Relaxed point defects in Al9InMg5Te20 (I-4)

Each is one defect in a periodic cell, named by the atoms that it adds and removes. Nearby atoms may have rearranged, and its site needn't be the most stable one. Unless it was free, the lattice is the bulk crystal's, which may come from another functional.

Mg in place of one Te atom (Al18In2Mg11Te39, charge -4), loosely relaxed in r2SCAN+rVV10:
70
Lattice="0 0 11.8207 13.887 0 0 0 13.887 0" pbc="T T T"
Al 8.256 2.867 0.039
Al 3.162 5.531 0.062
Te 7.068 10.424 0.239
Te 0.854 4.895 1.241
Te 2.069 0.852 1.349
Te 13.133 9.154 1.301
Te 11.693 13.124 1.305
Te 6.304 1.859 1.387
Te 10.435 3.533 1.37
Te 3.197 10.345 1.495
Te 9 7.56 1.59
Te 5.057 6.262 1.804
Mg 8.065 10.132 2.785
In 7.306 13.191 2.827
Al 1.404 2.89 2.884
Mg 0.08 7.024 2.907
Al 12.402 11.136 2.888
Al 9.807 5.5 2.979
Al 4.127 8.469 3.046
Mg 11.045 1.365 3.061
Mg 2.766 12.581 3.053
Mg 5.738 3.88 3.155
Te 10.348 10.536 4.413
Te 13.328 2.171 4.473
Te 3.33 3.584 4.546
Te 11.801 6.262 4.503
Te 0.434 11.942 4.477
Te 7.917 4.758 4.639
Te 2.162 7.694 4.62
Te 6.158 9.117 4.602
Te 4.881 13.287 4.636
Te 8.967 0.85 4.783
Al 7.102 6.946 5.841
Al 4.024 1.445 5.927
Al 1.208 9.835 5.867
Al 12.657 4.244 5.999
Al 9.717 12.585 6.017
Te 12.977 8.999 7.045
Te 9.18 7.821 7.129
Te 6.171 2.269 7.249
Te 4.942 6.33 7.193
Te 3.308 10.633 7.208
Te 1.871 0.724 7.258
Te 10.501 3.428 7.314
Te 0.766 5.105 7.377
Te 7.669 11.658 7.412
Te 11.862 13.323 7.377
Mg 5.085 8.902 8.653
Al 5.489 4.299 8.786
Mg 9.778 5.704 8.797
Mg 12.467 11 8.83
Al 2.704 12.64 8.787
Mg 6.787 13.875 8.82
Al 11.106 1.43 8.899
Mg 1.36 2.925 8.9
Al 7.93 9.395 9.075
In 0.372 7.47 9.42
Te 10.258 10.244 10.344
Te 9.02 0.805 10.393
Te 7.492 5.022 10.39
Te 0.787 11.792 10.431
Te 4.584 13.337 10.438
Te 13.064 2.137 10.514
Te 3.686 3.371 10.456
Te 11.754 6.098 10.604
Te 3.492 7.772 10.651
Al 4.683 10.621 10.973
Mg 6.382 7.776 11.386
Al 11.006 8.23 11.816
Al 13.853 13.885 11.812

Mg in place of one Te atom (Al18In2Mg11Te39, charge +1, atomic moments summing to 0.4 μB), relaxed in r2SCAN+rVV10:
70
Lattice="0 0 11.8207 13.887 0 0 0 13.887 0" pbc="T T T"
Al 0.04 13.833 0.056
Te 9.248 7.51 1.112
Te 6.165 2.097 1.242
Te 7.734 11.848 1.176
Te 10.427 3.576 1.327
Te 13.345 9.247 1.348
Te 11.778 13.082 1.346
Te 2.135 0.832 1.359
Te 0.744 4.85 1.422
Te 4.896 6.424 1.382
Te 3.451 10.344 1.367
Mg 8.391 9.649 2.766
Al 9.784 5.669 2.884
In 6.929 13.868 2.917
Mg 11.165 1.344 2.981
Al 1.385 2.753 2.977
Mg 5.56 4.225 2.958
Mg 0.019 7.107 3.017
Al 4.146 8.388 2.979
Al 12.491 11.112 2.975
Mg 2.716 12.486 3.01
Te 7.826 4.898 4.476
Te 11.706 6.312 4.532
Te 6.213 9.084 4.467
Te 10.484 10.382 4.492
Te 8.988 0.802 4.625
Te 13.32 2.082 4.57
Te 3.337 3.536 4.551
Te 2.219 7.627 4.62
Te 0.529 11.792 4.621
Te 4.883 13.11 4.652
Al 4.14 1.403 5.896
Al 12.568 4.228 5.916
Al 6.989 6.996 5.867
Al 9.724 12.494 5.875
Al 1.278 9.667 6.041
Te 2.044 0.583 7.248
Te 6.268 2.23 7.233
Te 4.867 6.171 7.209
Te 9.113 7.833 7.242
Te 7.608 11.703 7.235
Te 11.842 13.345 7.199
Te 10.419 3.401 7.254
Te 3.445 10.527 7.275
Te 0.593 5.15 7.386
Te 13.025 8.892 7.37
Mg 1.472 2.893 8.674
Mg 9.493 5.533 8.686
Mg 6.91 0.006 8.822
Al 11.047 1.37 8.785
Al 5.527 4.198 8.81
Mg 12.479 11.163 8.815
Mg 4.05 8.31 8.857
Al 8.316 9.765 8.868
Al 2.78 12.517 8.861
In 13.142 6.853 9.559
Te 13.172 1.975 10.285
Te 9.133 0.688 10.434
Te 3.569 3.495 10.429
Te 7.478 4.96 10.449
Te 6.324 8.972 10.4
Te 10.288 10.532 10.438
Te 0.808 11.785 10.443
Te 1.884 7.702 10.532
Te 4.74 13.231 10.457
Mg 12.5 4.501 11.347
Al 11.408 8.401 11.553
Al 8.284 2.811 11.716
Al 2.84 5.656 11.76
Al 5.546 11.083 11.768

Mg in place of one Te atom (Al18In2Mg11Te39, charge +3, atomic moments summing to 0.5 μB), relaxed in r2SCAN+rVV10:
70
Lattice="0 0 11.8207 13.887 0 0 0 13.887 0" pbc="T T T"
Al 0.072 13.763 0.066
Mg 12.628 3.737 0.417
Al 10.845 8.915 0.469
Te 6.139 2.065 1.229
Te 7.76 11.856 1.221
Te 2.177 0.858 1.274
Te 3.46 10.372 1.338
Te 11.743 13.063 1.279
Te 4.972 6.406 1.427
Te 8.893 7.508 1.364
Te 13.221 9.211 1.375
Te 10.157 3.549 1.534
Te 0.894 4.91 1.576
Al 4.16 8.415 2.922
Mg 2.828 12.564 2.934
Mg 11.035 1.224 3.012
Al 1.489 2.695 3.003
Mg 5.593 4.158 2.955
Mg 8.228 9.78 2.998
Al 12.506 11.215 2.995
In 6.939 13.876 2.951
Al 9.695 5.693 3.105
Mg 13.827 7.106 3.114
Te 13.291 2.007 4.404
Te 3.443 3.457 4.545
Te 2.188 7.775 4.547
Te 10.512 10.414 4.505
Te 0.581 12.039 4.495
Te 11.677 6.288 4.645
Te 6.026 9.226 4.573
Te 8.941 0.782 4.726
Te 7.711 4.957 4.678
Te 4.917 13.072 4.688
Al 12.531 4.087 5.816
Al 4.176 1.356 5.935
Al 6.839 7.159 5.91
Al 1.317 9.922 5.851
Al 9.742 12.481 5.953
Te 0.793 4.72 7.048
Te 13.068 9 7.071
Te 10.514 3.262 7.242
Te 9.028 7.814 7.216
Te 2.055 0.561 7.277
Te 6.252 2.253 7.321
Te 4.783 6.218 7.294
Te 3.454 10.545 7.292
Te 7.613 11.681 7.272
Te 11.893 13.262 7.266
Mg 8.651 5.134 7.822
In 1.255 7.3 7.973
Al 11.033 1.279 8.81
Mg 1.513 2.786 8.8
Mg 12.633 11.069 8.843
Mg 6.936 13.88 8.843
Al 5.459 4.221 8.88
Al 8.266 9.709 8.875
Al 2.818 12.514 8.878
Mg 4.131 8.404 8.987
Te 13.168 1.91 10.309
Te 7.524 4.983 10.348
Te 10.324 10.478 10.346
Te 9.14 0.655 10.48
Te 3.559 3.495 10.516
Te 6.38 8.965 10.504
Te 0.883 11.72 10.487
Te 4.773 13.241 10.464
Te 1.952 7.811 10.7
Al 8.196 2.801 11.626
Al 2.925 5.694 11.773
Al 5.578 11.117 11.789

Mg in place of one Te atom (Al18In2Mg11Te39, charge -5, atomic moments summing to 0.3 μB), loosely relaxed in r2SCAN+rVV10:
70
Lattice="0 0 11.8207 13.887 0 0 0 13.887 0" pbc="T T T"
Al 8.25 2.786 0.007
Al 3.17 5.574 0.023
Te 7.018 10.506 0.275
Te 0.878 4.9 1.245
Te 10.414 3.526 1.348
Te 13.121 9.153 1.308
Te 11.705 13.132 1.311
Te 2.068 0.847 1.368
Te 6.297 1.829 1.394
Te 3.155 10.351 1.518
Te 8.987 7.576 1.599
Te 5.067 6.281 1.78
Mg 8.037 10.124 2.786
In 7.341 13.2 2.84
Al 1.415 2.899 2.895
Mg 0.077 7.019 2.904
Al 12.392 11.136 2.89
Al 9.784 5.495 2.964
Al 4.117 8.474 3.037
Mg 11.059 1.385 3.051
Mg 5.738 3.893 3.116
Mg 2.77 12.578 3.078
Te 10.325 10.577 4.4
Te 13.334 2.173 4.482
Te 11.793 6.24 4.488
Te 0.422 11.944 4.479
Te 3.351 3.581 4.551
Te 7.899 4.761 4.63
Te 2.152 7.69 4.624
Te 6.129 9.126 4.613
Te 4.895 13.275 4.647
Te 8.99 0.912 4.773
Al 7.082 6.953 5.843
Al 4.049 1.438 5.932
Al 1.185 9.835 5.866
Al 12.645 4.239 6.013
Al 9.694 12.634 6.022
Te 12.956 9.005 7.049
Te 9.179 7.799 7.107
Te 4.949 6.3 7.214
Te 3.283 10.639 7.195
Te 1.882 0.735 7.255
Te 6.197 2.242 7.257
Te 10.496 3.443 7.351
Te 0.755 5.111 7.384
Te 7.728 11.614 7.427
Te 11.883 13.338 7.352
Mg 5.128 8.945 8.593
Al 5.511 4.263 8.792
Mg 9.733 5.733 8.837
Mg 12.427 11.014 8.832
Al 2.705 12.639 8.785
Mg 6.816 13.815 8.795
Al 11.11 1.413 8.899
Mg 1.376 2.933 8.902
Al 7.904 9.187 9.15
In 0.392 7.501 9.432
Te 10.224 10.254 10.346
Te 9.05 0.714 10.396
Te 7.496 4.952 10.417
Te 0.775 11.798 10.42
Te 4.585 13.366 10.413
Te 13.071 2.141 10.511
Te 3.69 3.374 10.465
Te 11.751 6.128 10.601
Te 3.552 7.837 10.647
Al 4.64 10.631 10.969
Mg 6.502 7.806 11.33
Al 13.859 0.003 11.811
Al 10.983 8.253 11.81

Al in place of one Te atom (Al19In2Mg10Te39, charge +1), relaxed in r2SCAN+rVV10:
70
Lattice="0 0 11.8207 13.887 0 0 0 13.887 0" pbc="T T T"
Al 11.148 8.043 0.349
Te 6.266 2.147 1.202
Te 10.515 3.797 1.191
Te 7.756 11.842 1.162
Te 2.13 0.829 1.287
Te 0.653 4.955 1.323
Te 3.437 10.346 1.346
Te 11.754 13.081 1.27
Te 4.88 6.432 1.383
Te 13.241 9.246 1.426
Te 8.84 7.549 1.487
Mg 11.128 1.417 2.8
In 6.972 0.013 2.886
Al 1.317 2.738 2.858
Mg 5.56 4.218 2.925
Al 9.667 5.615 3.001
Al 4.143 8.408 2.967
Mg 8.293 9.819 3.002
Al 12.487 11.204 2.989
Mg 2.732 12.515 2.98
Mg 13.884 7.126 3.069
Te 13.285 1.988 4.444
Te 3.304 3.499 4.421
Te 9.045 0.827 4.592
Te 7.753 4.776 4.589
Te 11.689 6.242 4.553
Te 2.232 7.626 4.599
Te 6.105 9.106 4.58
Te 10.526 10.45 4.555
Te 0.559 11.826 4.613
Te 4.913 13.132 4.618
Al 12.601 4.118 5.827
Al 4.102 1.406 5.867
Al 6.929 6.959 5.851
Al 9.791 12.556 5.94
Al 1.302 9.672 5.993
Te 0.858 4.881 7.081
Te 6.222 2.222 7.233
Te 10.522 3.313 7.245
Te 4.815 6.143 7.195
Te 9.071 7.814 7.151
Te 3.457 10.54 7.246
Te 2.031 0.569 7.252
Te 13.094 8.776 7.311
Te 7.706 11.704 7.327
Te 11.907 13.258 7.343
Mg 9.437 5.467 8.493
Mg 6.918 0.024 8.842
Mg 1.428 2.779 8.796
Al 5.513 4.204 8.809
Mg 4.1 8.328 8.811
Al 11.171 1.353 8.878
Al 8.361 9.675 8.903
Mg 12.507 10.97 8.893
Al 2.778 12.498 8.85
In 13.578 6.471 9.117
Te 9.147 0.733 10.425
Te 13.126 2.139 10.448
Te 7.504 5.021 10.38
Te 6.322 8.963 10.402
Te 0.817 11.777 10.448
Te 4.742 13.222 10.45
Te 3.574 3.519 10.457
Te 1.921 7.749 10.465
Te 10.418 10.034 10.503
Al 12.303 5.766 11.563
Al 8.364 2.898 11.658
Al 2.836 5.708 11.728
Al 5.552 11.083 11.767
Al 0.012 13.876 11.787

Al in place of one Te atom (Al19In2Mg10Te39, charge +3), relaxed in r2SCAN+rVV10:
70
Lattice="0 0 11.8207 13.887 0 0 0 13.887 0" pbc="T T T"
Al 0.081 13.854 0.096
Al 10.82 8.911 0.389
Te 6.283 2.145 1.219
Te 10.566 3.758 1.198
Te 7.711 11.848 1.184
Te 8.881 7.55 1.334
Te 13.194 9.215 1.288
Te 3.401 10.328 1.349
Te 11.79 13.099 1.329
Te 2.204 0.786 1.365
Te 0.749 4.802 1.39
Te 4.92 6.399 1.419
In 6.952 0.013 2.91
Mg 11.151 1.412 2.897
Al 1.411 2.669 2.975
Mg 5.588 4.192 2.976
Al 9.785 5.686 2.966
Mg 13.856 7.071 2.974
Al 4.1 8.379 2.955
Mg 8.209 9.807 2.996
Al 12.483 11.163 3
Mg 2.731 12.443 3.053
Te 13.313 2.012 4.516
Te 3.353 3.499 4.525
Te 7.831 4.87 4.531
Te 10.489 10.42 4.523
Te 9.021 0.848 4.602
Te 11.726 6.324 4.574
Te 2.168 7.562 4.555
Te 6.04 9.118 4.571
Te 4.92 13.099 4.641
Te 0.528 11.717 4.652
Al 12.609 4.167 5.842
Al 6.926 7.01 5.842
Al 4.158 1.373 5.894
Al 9.757 12.557 5.901
Al 1.257 9.559 6.047
Te 2.043 0.51 7.202
Te 6.278 2.221 7.237
Te 10.524 3.364 7.242
Te 0.828 4.942 7.17
Te 4.834 6.131 7.199
Te 9.059 7.879 7.163
Te 7.611 11.759 7.223
Te 3.406 10.471 7.273
Te 11.898 13.303 7.261
Te 13.026 8.725 7.446
Mg 9.168 5.434 8.341
Mg 1.558 2.762 8.686
Al 11.088 1.355 8.807
Al 5.51 4.172 8.811
Mg 4.091 8.283 8.841
Al 8.205 9.759 8.818
Mg 12.554 11.071 8.834
Al 2.798 12.485 8.848
Mg 6.928 0.028 8.855
In 13.643 6.497 9.274
Te 13.198 2.072 10.331
Te 10.238 10.533 10.339
Te 7.471 5.002 10.407
Te 6.305 8.965 10.424
Te 4.74 13.228 10.449
Te 9.177 0.711 10.453
Te 3.593 3.446 10.459
Te 0.812 11.824 10.451
Te 1.957 7.698 10.594
Al 12.699 4.587 11.284
Al 8.367 2.881 11.655
Al 2.91 5.613 11.772
Al 5.513 11.09 11.777

Al in place of one Te atom (Al19In2Mg10Te39, charge +5), relaxed in r2SCAN+rVV10:
70
Lattice="0 0 11.8207 13.887 0 0 0 13.887 0" pbc="T T T"
Al 0.098 13.738 0.13
Al 10.82 8.91 0.422
Al 12.649 3.605 0.46
Te 7.743 11.855 1.203
Te 2.216 0.848 1.276
Te 6.212 2.102 1.251
Te 8.88 7.519 1.349
Te 13.202 9.226 1.311
Te 3.425 10.349 1.305
Te 11.741 13.079 1.282
Te 4.857 6.4 1.395
Te 10.278 3.551 1.479
Te 0.779 4.856 1.497
Mg 5.587 4.2 2.948
Al 4.128 8.423 2.918
Mg 2.82 12.524 2.938
In 6.935 13.863 2.946
Al 1.486 2.638 3.015
Mg 8.22 9.802 3.002
Al 12.494 11.202 2.978
Mg 11.08 1.189 3.071
Al 9.718 5.741 3.09
Mg 13.796 7.173 3.079
Te 13.321 2.006 4.477
Te 3.401 3.499 4.533
Te 2.179 7.707 4.537
Te 10.509 10.449 4.511
Te 0.566 11.987 4.5
Te 7.758 4.897 4.605
Te 11.696 6.325 4.64
Te 6.025 9.173 4.554
Te 8.931 0.824 4.709
Te 4.9 13.089 4.675
Al 12.549 4.132 5.806
Al 1.369 9.87 5.821
Al 4.146 1.37 5.921
Al 6.877 7.084 5.852
Al 9.736 12.531 5.944
Te 0.869 4.813 7.04
Te 13.032 9.061 7.048
Te 10.515 3.326 7.232
Te 4.791 6.18 7.222
Te 9.041 7.876 7.156
Te 7.6 11.705 7.231
Te 2.011 0.563 7.257
Te 6.25 2.247 7.265
Te 3.453 10.564 7.259
Te 11.904 13.333 7.254
Mg 8.949 5.34 8.126
In 0.53 7.133 8.398
Al 10.975 1.319 8.793
Mg 1.569 2.793 8.784
Al 5.494 4.213 8.82
Mg 4.228 8.404 8.83
Al 8.233 9.739 8.838
Mg 6.893 13.884 8.807
Mg 12.574 11.152 8.857
Al 2.811 12.528 8.867
Te 10.283 10.498 10.332
Te 13.163 1.963 10.358
Te 7.486 4.995 10.401
Te 9.126 0.624 10.459
Te 3.602 3.46 10.491
Te 6.372 8.955 10.481
Te 0.857 11.75 10.462
Te 4.755 13.246 10.462
Te 2.007 7.846 10.584
Al 8.207 2.777 11.568
Al 2.901 5.649 11.674
Al 5.558 11.108 11.772

Al in place of one Te atom (Al19In2Mg10Te39, charge -3), loosely relaxed in r2SCAN+rVV10:
70
Lattice="0 0 11.8207 13.887 0 0 0 13.887 0" pbc="T T T"
Te 6.149 2.084 1.222
Te 7.77 11.818 1.228
Te 2.122 0.827 1.305
Te 13.08 9.148 1.295
Te 3.5 10.327 1.349
Te 11.78 13.087 1.313
Te 10.341 3.574 1.426
Te 0.701 4.76 1.361
Te 4.901 6.376 1.365
Te 8.947 7.52 1.384
In 6.969 0.009 2.925
Mg 11.158 1.366 2.941
Al 1.435 2.79 2.937
Mg 13.834 7.032 2.858
Al 12.534 11.093 2.897
Mg 2.76 12.522 2.914
Mg 5.59 4.203 2.958
Al 9.668 5.628 2.972
Al 4.163 8.34 2.95
Mg 8.352 9.674 2.963
Te 13.351 2.025 4.504
Te 3.414 3.445 4.548
Te 11.708 6.23 4.509
Te 2.162 7.678 4.504
Te 10.533 10.475 4.527
Te 0.582 11.908 4.512
Te 7.756 4.813 4.601
Te 6.122 9.05 4.566
Te 4.891 13.101 4.635
Te 9.016 0.826 4.658
Al 12.568 4.141 5.897
Al 6.952 6.94 5.939
Al 1.335 9.783 5.899
Al 9.78 12.546 5.94
Al 4.142 1.358 5.957
Te 0.753 5.02 7.145
Te 4.806 6.132 7.232
Te 13.159 8.983 7.19
Te 2.038 0.599 7.341
Te 6.256 2.183 7.287
Te 10.414 3.446 7.256
Te 9.069 7.718 7.252
Te 3.495 10.537 7.256
Te 7.656 11.709 7.256
Te 11.861 13.346 7.34
Al 11.112 1.493 8.837
Mg 1.324 2.916 8.795
Al 8.415 9.711 8.825
Al 5.524 4.185 8.861
Mg 4.116 8.307 8.873
Mg 12.472 11.043 8.852
Al 2.766 12.471 8.873
Mg 6.97 13.879 8.87
Mg 10.108 5.727 9.143
In 13.21 6.744 9.25
Te 7.537 4.94 10.333
Te 9.155 0.736 10.449
Te 3.537 3.483 10.433
Te 6.387 8.984 10.369
Te 4.766 13.183 10.45
Te 13.079 2.14 10.483
Te 1.99 7.695 10.457
Te 10.34 10.266 10.461
Te 0.819 11.727 10.467
Al 11.944 5.35 11.128
Al 11.163 7.753 11.471
Al 8.291 2.875 11.731
Al 2.782 5.649 11.773
Al 5.604 11.055 11.772
Al 0.007 13.871 11.768

Al in place of one Te atom (Al19In2Mg10Te39, charge +2, atomic moments summing to 0.5 μB), relaxed in r2SCAN+rVV10:
70
Lattice="0 0 11.8207 13.887 0 0 0 13.887 0" pbc="T T T"
Al 0.043 13.836 0.098
Te 9.238 7.471 1.109
Te 7.748 11.828 1.154
Te 6.22 2.093 1.252
Te 10.506 3.564 1.314
Te 13.346 9.211 1.303
Te 11.76 13.074 1.335
Te 2.148 0.829 1.373
Te 0.717 4.803 1.403
Te 4.865 6.387 1.39
Te 3.446 10.331 1.357
Mg 8.385 9.648 2.767
Al 9.812 5.652 2.893
Al 12.478 11.094 2.947
In 6.947 13.839 2.911
Mg 11.198 1.311 3.019
Al 1.385 2.716 3.012
Mg 5.562 4.202 2.964
Mg 0.02 7.095 3.007
Al 4.131 8.371 2.968
Mg 2.738 12.469 3.008
Te 6.202 9.07 4.447
Te 7.841 4.874 4.462
Te 11.714 6.334 4.538
Te 10.487 10.385 4.487
Te 8.993 0.801 4.623
Te 13.32 2.11 4.622
Te 3.326 3.552 4.565
Te 2.21 7.605 4.619
Te 0.522 11.78 4.579
Te 4.892 13.11 4.651
Al 6.99 6.986 5.838
Al 4.136 1.402 5.891
Al 9.74 12.504 5.884
Al 12.526 4.256 5.95
Al 1.277 9.668 6.018
Te 2.031 0.58 7.239
Te 6.269 2.226 7.221
Te 4.879 6.154 7.201
Te 9.111 7.838 7.204
Te 7.622 11.708 7.24
Te 11.862 13.369 7.211
Te 10.383 3.399 7.258
Te 13.012 8.922 7.346
Te 3.437 10.524 7.266
Te 0.509 5.181 7.505
Mg 9.326 5.515 8.603
Mg 1.483 2.883 8.682
Mg 6.9 0.008 8.82
Al 11.031 1.386 8.791
Al 5.522 4.179 8.809
Mg 4.061 8.302 8.831
Al 8.291 9.742 8.849
Mg 12.497 11.185 8.809
Al 2.788 12.519 8.854
In 13.183 6.921 9.588
Te 13.164 2.022 10.327
Te 9.14 0.668 10.433
Te 3.574 3.451 10.432
Te 6.319 8.952 10.399
Te 10.316 10.443 10.405
Te 0.802 11.822 10.441
Te 7.447 4.953 10.478
Te 4.74 13.225 10.461
Te 1.914 7.7 10.553
Al 12.546 4.466 11.41
Al 11.37 8.362 11.603
Al 8.317 2.802 11.699
Al 2.844 5.618 11.733
Al 5.545 11.07 11.764

Al in place of one Te atom (Al19In2Mg10Te39, charge +4, atomic moments summing to 0.4 μB), loosely relaxed in r2SCAN+rVV10:
70
Lattice="0 0 11.8207 13.887 0 0 0 13.887 0" pbc="T T T"
Al 0.048 13.813 0.02
Al 10.838 8.895 0.426
Al 12.864 2.93 1.017
Te 6.168 2.096 1.223
Te 7.741 11.865 1.194
Te 2.166 0.884 1.253
Te 13.207 9.236 1.332
Te 3.432 10.36 1.315
Te 11.736 13.099 1.269
Te 4.889 6.419 1.383
Te 8.892 7.517 1.351
Te 10.265 3.582 1.45
Te 0.784 4.894 1.465
Mg 5.595 4.202 2.932
Al 4.14 8.423 2.919
Mg 2.79 12.568 2.904
In 6.921 13.883 2.93
Mg 11.013 1.256 3.023
Al 1.5 2.749 2.968
Mg 13.813 7.121 3.049
Mg 8.226 9.796 2.98
Al 12.488 11.229 2.967
Al 9.718 5.683 3.06
Te 13.306 2.075 4.417
Te 3.43 3.489 4.535
Te 2.18 7.714 4.526
Te 10.506 10.451 4.499
Te 0.563 12.004 4.496
Te 7.744 4.911 4.604
Te 11.68 6.345 4.617
Te 6.037 9.184 4.554
Te 4.883 13.082 4.649
Te 8.916 0.806 4.71
Al 12.528 4.164 5.805
Al 1.374 9.878 5.801
Al 4.158 1.362 5.916
Al 6.872 7.086 5.855
Al 9.722 12.518 5.943
Te 0.871 4.802 7.02
Te 13.055 9.051 7.045
Te 2.017 0.573 7.244
Te 10.495 3.315 7.203
Te 4.787 6.196 7.229
Te 9.037 7.873 7.164
Te 7.589 11.714 7.25
Te 11.883 13.329 7.241
Te 6.247 2.246 7.273
Te 3.453 10.567 7.252
Mg 8.986 5.34 8.167
In 0.561 7.117 8.395
Mg 6.904 0.017 8.831
Al 11.007 1.332 8.802
Mg 1.522 2.782 8.798
Al 5.488 4.221 8.822
Mg 4.225 8.414 8.845
Al 8.242 9.744 8.844
Mg 12.591 11.155 8.84
Al 2.792 12.529 8.857
Te 13.131 2.012 10.314
Te 10.305 10.484 10.33
Te 7.476 4.992 10.404
Te 9.127 0.654 10.454
Te 3.582 3.484 10.47
Te 6.377 8.969 10.485
Te 0.858 11.743 10.47
Te 4.741 13.249 10.453
Te 2.017 7.848 10.588
Al 8.232 2.8 11.626
Al 2.884 5.646 11.72
Al 5.554 11.121 11.768

Al in place of one Te atom (Al19In2Mg10Te39, charge -2, atomic moments summing to 0.3 μB), loosely relaxed in r2SCAN+rVV10:
70
Lattice="0 0 11.8207 13.887 0 0 0 13.887 0" pbc="T T T"
Te 6.164 2.09 1.222
Te 7.771 11.82 1.222
Te 2.119 0.845 1.285
Te 0.674 4.811 1.317
Te 11.766 13.106 1.312
Te 10.382 3.645 1.367
Te 4.913 6.384 1.381
Te 13.196 9.204 1.372
Te 3.506 10.33 1.365
Te 8.938 7.566 1.45
In 6.957 0.003 2.915
Mg 11.125 1.413 2.912
Al 1.398 2.813 2.883
Mg 13.872 7.023 2.92
Al 12.517 11.155 2.941
Mg 2.754 12.54 2.912
Mg 5.589 4.199 2.957
Al 9.676 5.621 2.988
Al 4.175 8.348 2.968
Mg 8.326 9.733 3.015
Te 13.343 2.03 4.467
Te 3.379 3.464 4.499
Te 11.712 6.244 4.528
Te 2.189 7.667 4.537
Te 0.587 11.91 4.535
Te 9.008 0.803 4.644
Te 7.759 4.808 4.6
Te 6.119 9.06 4.605
Te 10.545 10.462 4.552
Te 4.888 13.098 4.633
Al 4.119 1.372 5.916
Al 12.586 4.136 5.872
Al 6.96 6.935 5.94
Al 1.349 9.775 5.909
Al 9.79 12.543 5.952
Te 0.796 4.978 7.123
Te 10.418 3.344 7.159
Te 4.806 6.124 7.22
Te 13.159 8.958 7.194
Te 2.035 0.594 7.319
Te 6.232 2.186 7.265
Te 9.088 7.699 7.267
Te 3.493 10.545 7.268
Te 7.69 11.685 7.297
Te 11.884 13.319 7.343
Al 11.122 1.458 8.832
Mg 1.332 2.875 8.8
Al 5.494 4.171 8.847
Mg 4.152 8.31 8.848
Mg 9.895 5.495 8.943
Al 8.425 9.676 8.868
Mg 12.506 11.031 8.861
Al 2.773 12.489 8.875
Mg 6.958 13.885 8.861
In 13.428 6.755 9.175
Te 9.148 0.749 10.438
Te 3.525 3.486 10.441
Te 7.48 4.944 10.352
Te 6.392 8.966 10.395
Te 13.06 2.169 10.469
Te 2.039 7.73 10.476
Te 10.384 10.235 10.484
Te 0.815 11.773 10.474
Te 4.766 13.193 10.458
Al 11.702 5.641 10.908
Al 8.303 2.885 11.736
Al 13.879 0.023 11.772
Al 2.801 5.656 11.784
Al 11.206 7.966 11.806
Al 5.601 11.057 11.772

In in place of one Te atom (Al18In3Mg10Te39, charge +1), relaxed in r2SCAN+rVV10:
70
Lattice="0 0 11.8207 13.887 0 0 0 13.887 0" pbc="T T T"
Al 11.058 8.198 0.409
Te 6.215 2.118 1.214
Te 7.754 11.835 1.19
Te 2.142 0.819 1.29
Te 10.45 3.731 1.264
Te 11.759 13.075 1.293
Te 0.7 4.929 1.369
Te 4.922 6.432 1.398
Te 3.435 10.34 1.353
Te 8.812 7.544 1.543
Te 13.229 9.239 1.466
Mg 11.108 1.405 2.835
In 6.966 0.009 2.909
Al 1.357 2.738 2.866
Mg 5.577 4.206 2.936
Al 9.668 5.581 3.03
Al 4.154 8.405 2.968
Mg 8.283 9.829 3.047
Al 12.501 11.222 3.02
Mg 2.751 12.52 2.982
Mg 0.003 7.088 3.088
Te 13.311 1.961 4.431
Te 3.35 3.458 4.439
Te 9.028 0.82 4.627
Te 7.738 4.801 4.634
Te 11.691 6.222 4.573
Te 2.239 7.648 4.599
Te 6.078 9.14 4.606
Te 10.534 10.458 4.576
Te 0.579 11.864 4.623
Te 4.92 13.104 4.645
Al 12.634 4.089 5.809
Al 4.121 1.379 5.896
Al 6.9 6.994 5.866
Al 1.335 9.71 5.978
Al 9.786 12.553 5.968
Te 0.933 4.831 7.005
Te 10.579 3.269 7.247
Te 4.804 6.142 7.219
Te 9.06 7.815 7.165
Te 2.039 0.566 7.28
Te 6.226 2.214 7.268
Te 13.111 8.813 7.259
Te 3.472 10.542 7.278
Te 7.691 11.699 7.334
Te 11.909 13.248 7.362
Mg 9.244 5.357 8.331
Mg 1.412 2.777 8.816
Al 5.495 4.196 8.835
Mg 4.12 8.33 8.839
Mg 6.928 0.014 8.867
Al 11.179 1.33 8.915
Al 8.346 9.679 8.913
Mg 12.532 10.968 8.899
Al 2.778 12.496 8.876
In 13.727 6.523 8.953
Te 7.499 4.991 10.396
Te 6.34 8.952 10.433
Te 9.147 0.716 10.452
Te 13.12 2.143 10.481
Te 3.556 3.524 10.471
Te 1.96 7.756 10.498
Te 10.398 10.109 10.502
Te 0.822 11.764 10.473
Te 4.75 13.211 10.464
In 12.276 5.914 11.374
Al 8.337 2.865 11.707
Al 2.851 5.701 11.78
Al 5.555 11.077 11.785
Al 0.016 13.873 11.805
